Relaxed crystal structures

(XeF2)(IF5) (I4/m), relaxed in r2SCAN+rVV10:
{"group": "I4/m", "cell": {"a": 7.468, "c": 10.638}, "sites": [["Xe", "4c", 0, 0.5, 0], ["I", "4e", 0, 0, 0.2087], ["F", "4e", 0, 0, 0.3813], ["F", "8h", 0.1047, 0.2489, 0], ["F", "16i", 0.0635, 0.7582, 0.2391]]}

MgXe7I8F56 (C2/m), relaxed in r2SCAN+rVV10:
{"group": "C2/m", "cell": {"a": 14.579, "b": 21.095, "c": 10.462, "beta": 133.89}, "sites": [["Mg", "2a", 0, 0, 0], ["Xe", "2b", 0, 0.5, 0], ["Xe", "2c", 0, 0, 0.5], ["Xe", "2d", 0, 0.5, 0.5], ["Xe", "4g", 0, 0.2473, 0], ["Xe", "4h", 0, 0.2527, 0.5], ["I", "8j", 0.2395, 0.101, 0.0035], ["I", "8j", 0.2466, 0.3547, 0.4891], ["F", "4i", 0.0539, 0, 0.7391], ["F", "4i", 0.1627, 0, 0.0991], ["F", "4i", 0.3198, 0, 0.8968], ["F", "4i", 0.4275, 0, 0.2499], ["F", "8j", 0.0692, 0.2474, 0.2483], ["F", "8j", 0.0807, 0.1116, 0.9376], ["F", "8j", 0.0919, 0.3712, 0.4266], ["F", "8j", 0.0988, 0.1312, 0.4499], ["F", "8j", 0.1084, 0.3787, 0.9371], ["F", "8j", 0.1544, 0.1177, 0.7652], ["F", "8j", 0.1587, 0.3661, 0.2477], ["F", "8j", 0.1652, 0.1255, 0.273], ["F", "8j", 0.1698, 0.3834, 0.756], ["F", "8j", 0.1805, 0.2528, 0.6049], ["F", "8j", 0.2296, 0.1881, 0.0011], ["F", "8j", 0.2443, 0.4416, 0.4782]]}

SbXe8I7F56 (I4), relaxed in r2SCAN+rVV10:
{"group": "I4", "cell": {"a": 10.522, "c": 21.602}, "sites": [["Sb", "2a", 0, 0, 0], ["Xe", "8c", 0.2479, 0.2485, 0.1211], ["Xe", "8c", 0.2494, 0.2496, 0.3681], ["I", "2a", 0, 0, 0.2261], ["I", "2a", 0, 0, 0.5151], ["I", "2a", 0, 0, 0.7186], ["I", "4b", 0, 0.5, 0.2643], ["I", "4b", 0, 0.5, 0.4725], ["F", "2a", 0, 0, 0.3114], ["F", "2a", 0, 0, 0.43], ["F", "2a", 0, 0, 0.8035], ["F", "2a", 0, 0, 0.9143], ["F", "4b", 0, 0.5, 0.0575], ["F", "4b", 0, 0.5, 0.1792], ["F", "8c", 0.0703, 0.1748, 0.1243], ["F", "8c", 0.0714, 0.6772, 0.3682], ["F", "8c", 0.0713, 0.6769, 0.8686], ["F", "8c", 0.0733, 0.1774, 0.6179], ["F", "8c", 0.085, 0.8463, 0.0112], ["F", "8c", 0.0883, 0.8462, 0.7341], ["F", "8c", 0.0893, 0.8467, 0.2415], ["F", "8c", 0.0893, 0.8467, 0.5], ["F", "8c", 0.0901, 0.3472, 0.2496], ["F", "8c", 0.0899, 0.347, 0.7496], ["F", "8c", 0.09, 0.3467, 0.987], ["F", "8c", 0.0906, 0.3475, 0.4873]]}

NbXe8I7F56 (I4), relaxed in r2SCAN+rVV10:
{"group": "I4", "cell": {"a": 10.534, "c": 21.73}, "sites": [["Nb", "2a", 0, 0, 0], ["Xe", "8c", 0.2473, 0.2499, 0.1266], ["Xe", "8c", 0.248, 0.2485, 0.3729], ["I", "2a", 0, 0, 0.2315], ["I", "2a", 0, 0, 0.5201], ["I", "2a", 0, 0, 0.7222], ["I", "4b", 0, 0.5, 0.2696], ["I", "4b", 0, 0.5, 0.4773], ["F", "2a", 0, 0, 0.3163], ["F", "2a", 0, 0, 0.4353], ["F", "2a", 0, 0, 0.8067], ["F", "2a", 0, 0, 0.9162], ["F", "4b", 0, 0.5, 0.0617], ["F", "4b", 0, 0.5, 0.185], ["F", "8c", 0.07, 0.1777, 0.1313], ["F", "8c", 0.0705, 0.6789, 0.373], ["F", "8c", 0.0718, 0.6775, 0.8738], ["F", "8c", 0.0735, 0.1768, 0.6224], ["F", "8c", 0.0837, 0.849, 0.0182], ["F", "8c", 0.0874, 0.8461, 0.7379], ["F", "8c", 0.0892, 0.3462, 0.9914], ["F", "8c", 0.0889, 0.8468, 0.2469], ["F", "8c", 0.0893, 0.847, 0.505], ["F", "8c", 0.0899, 0.3473, 0.4918], ["F", "8c", 0.0901, 0.3474, 0.7551], ["F", "8c", 0.0904, 0.3476, 0.2551]]}

SnXe7I8F56 (C2/m), relaxed in r2SCAN+rVV10:
{"group": "C2/m", "cell": {"a": 14.727, "b": 21.025, "c": 10.466, "beta": 134.24}, "sites": [["Sn", "2a", 0, 0, 0], ["Xe", "2b", 0, 0.5, 0], ["Xe", "2c", 0, 0, 0.5], ["Xe", "2d", 0, 0.5, 0.5], ["Xe", "4g", 0, 0.2467, 0], ["Xe", "4h", 0, 0.2524, 0.5], ["I", "8j", 0.2451, 0.1014, 0.0052], ["I", "8j", 0.2493, 0.355, 0.4943], ["F", "4i", 0.0567, 0, 0.7416], ["F", "4i", 0.1925, 0, 0.1101], ["F", "4i", 0.3213, 0, 0.8972], ["F", "4i", 0.44, 0, 0.2565], ["F", "8j", 0.072, 0.2467, 0.2507], ["F", "8j", 0.087, 0.111, 0.9399], ["F", "8j", 0.0957, 0.3717, 0.4308], ["F", "8j", 0.0972, 0.131, 0.4445], ["F", "8j", 0.1047, 0.3765, 0.9363], ["F", "8j", 0.1564, 0.1176, 0.7635], ["F", "8j", 0.1608, 0.3654, 0.2516], ["F", "8j", 0.1619, 0.1236, 0.2663], ["F", "8j", 0.165, 0.3819, 0.7539], ["F", "8j", 0.1792, 0.2524, 0.6049], ["F", "8j", 0.2318, 0.1887, 0.9995], ["F", "8j", 0.2466, 0.4421, 0.4812]]}

TaXe8I7F56 (I4), relaxed in r2SCAN+rVV10:
{"group": "I4", "cell": {"a": 10.524, "c": 21.681}, "sites": [["Ta", "2a", 0, 0, 0], ["Xe", "8c", 0.2475, 0.2493, 0.1259], ["Xe", "8c", 0.2481, 0.2485, 0.3724], ["I", "2a", 0, 0, 0.2308], ["I", "2a", 0, 0, 0.5195], ["I", "2a", 0, 0, 0.7217], ["I", "4b", 0, 0.5, 0.2689], ["I", "4b", 0, 0.5, 0.4768], ["F", "2a", 0, 0, 0.3159], ["F", "2a", 0, 0, 0.4346], ["F", "2a", 0, 0, 0.8063], ["F", "2a", 0, 0, 0.916], ["F", "4b", 0, 0.5, 0.0614], ["F", "4b", 0, 0.5, 0.1841], ["F", "8c", 0.07, 0.1769, 0.1304], ["F", "8c", 0.0704, 0.6788, 0.3725], ["F", "8c", 0.0716, 0.6776, 0.8733], ["F", "8c", 0.0732, 0.1771, 0.6219], ["F", "8c", 0.0855, 0.8485, 0.0171], ["F", "8c", 0.0876, 0.846, 0.7374], ["F", "8c", 0.0891, 0.346, 0.991], ["F", "8c", 0.0889, 0.8466, 0.2463], ["F", "8c", 0.0894, 0.8468, 0.5044], ["F", "8c", 0.0897, 0.347, 0.4914], ["F", "8c", 0.0902, 0.3472, 0.7544], ["F", "8c", 0.0905, 0.3474, 0.2544]]}

(XeF2)8(PF5)(IF5)7 (I4), relaxed in r2SCAN+rVV10:
{"group": "I4", "cell": {"a": 10.499, "c": 21.455}, "sites": [["P", "2a", 0, 0, 0], ["Xe", "8c", 0.246, 0.2505, 0.1287], ["Xe", "8c", 0.2486, 0.2488, 0.3769], ["I", "2a", 0, 0, 0.2328], ["I", "2a", 0, 0, 0.5231], ["I", "2a", 0, 0, 0.7283], ["I", "4b", 0, 0.5, 0.273], ["I", "4b", 0, 0.5, 0.4818], ["F", "2a", 0, 0, 0.3187], ["F", "2a", 0, 0, 0.4373], ["F", "2a", 0, 0, 0.814], ["F", "2a", 0, 0, 0.9288], ["F", "4b", 0, 0.5, 0.0673], ["F", "4b", 0, 0.5, 0.1874], ["F", "8c", 0.0673, 0.1816, 0.1328], ["F", "8c", 0.0699, 0.6787, 0.3774], ["F", "8c", 0.071, 0.6778, 0.8775], ["F", "8c", 0.0717, 0.8724, 0.0144], ["F", "8c", 0.0729, 0.1784, 0.6253], ["F", "8c", 0.0894, 0.8464, 0.2486], ["F", "8c", 0.0887, 0.8459, 0.5076], ["F", "8c", 0.0888, 0.8463, 0.744], ["F", "8c", 0.0899, 0.3461, 0.9964], ["F", "8c", 0.0905, 0.347, 0.2583], ["F", "8c", 0.0903, 0.3468, 0.7583], ["F", "8c", 0.0923, 0.3479, 0.4968]]}

HgXe7I8F56 (C2/m), relaxed in r2SCAN+rVV10:
{"group": "C2/m", "cell": {"a": 14.765, "b": 21.146, "c": 10.503, "beta": 134.59}, "sites": [["Hg", "2a", 0, 0, 0], ["Xe", "2b", 0, 0.5, 0], ["Xe", "2c", 0, 0, 0.5], ["Xe", "2d", 0, 0.5, 0.5], ["Xe", "4g", 0, 0.2477, 0], ["Xe", "4h", 0, 0.2516, 0.5], ["I", "8j", 0.2449, 0.1029, 0.001], ["I", "8j", 0.2492, 0.3549, 0.4963], ["F", "4i", 0.0643, 0, 0.7462], ["F", "4i", 0.1753, 0, 0.1067], ["F", "4i", 0.3207, 0, 0.8953], ["F", "4i", 0.4279, 0, 0.2493], ["F", "8j", 0.0714, 0.2477, 0.2503], ["F", "8j", 0.089, 0.1148, 0.936], ["F", "8j", 0.0953, 0.3709, 0.4325], ["F", "8j", 0.0974, 0.1307, 0.4421], ["F", "8j", 0.1027, 0.3785, 0.9369], ["F", "8j", 0.1575, 0.1188, 0.7603], ["F", "8j", 0.1598, 0.3669, 0.2533], ["F", "8j", 0.1616, 0.1261, 0.2636], ["F", "8j", 0.1654, 0.3815, 0.7573], ["F", "8j", 0.1795, 0.2516, 0.6056], ["F", "8j", 0.2383, 0.1898, 0.9989], ["F", "8j", 0.2472, 0.4416, 0.4873]]}

ZnXe7I8F56 (C2/m), relaxed in r2SCAN+rVV10:
{"group": "C2/m", "cell": {"a": 14.711, "b": 21.177, "c": 10.506, "beta": 134.39}, "sites": [["Zn", "2a", 0, 0, 0], ["Xe", "2b", 0, 0.5, 0], ["Xe", "2c", 0, 0, 0.5], ["Xe", "2d", 0, 0.5, 0.5], ["Xe", "4g", 0, 0.2478, 0], ["Xe", "4h", 0, 0.2482, 0.5], ["I", "8j", 0.2414, 0.1028, 0.999], ["I", "8j", 0.2456, 0.355, 0.4938], ["F", "4i", 0.0601, 0, 0.9026], ["F", "4i", 0.1761, 0, 0.7523], ["F", "4i", 0.3172, 0, 0.2573], ["F", "4i", 0.4236, 0, 0.1028], ["F", "8j", 0.0755, 0.2481, 0.396], ["F", "8j", 0.0902, 0.1181, 0.758], ["F", "8j", 0.0924, 0.3669, 0.2515], ["F", "8j", 0.1043, 0.126, 0.2673], ["F", "8j", 0.1053, 0.3813, 0.762], ["F", "8j", 0.1506, 0.1153, 0.0647], ["F", "8j", 0.153, 0.3693, 0.5551], ["F", "8j", 0.1635, 0.1291, 0.5695], ["F", "8j", 0.1678, 0.3792, 0.0633], ["F", "8j", 0.1784, 0.2478, 0.2492], ["F", "8j", 0.2372, 0.1895, 0.0003], ["F", "8j", 0.2385, 0.4416, 0.4843]]}
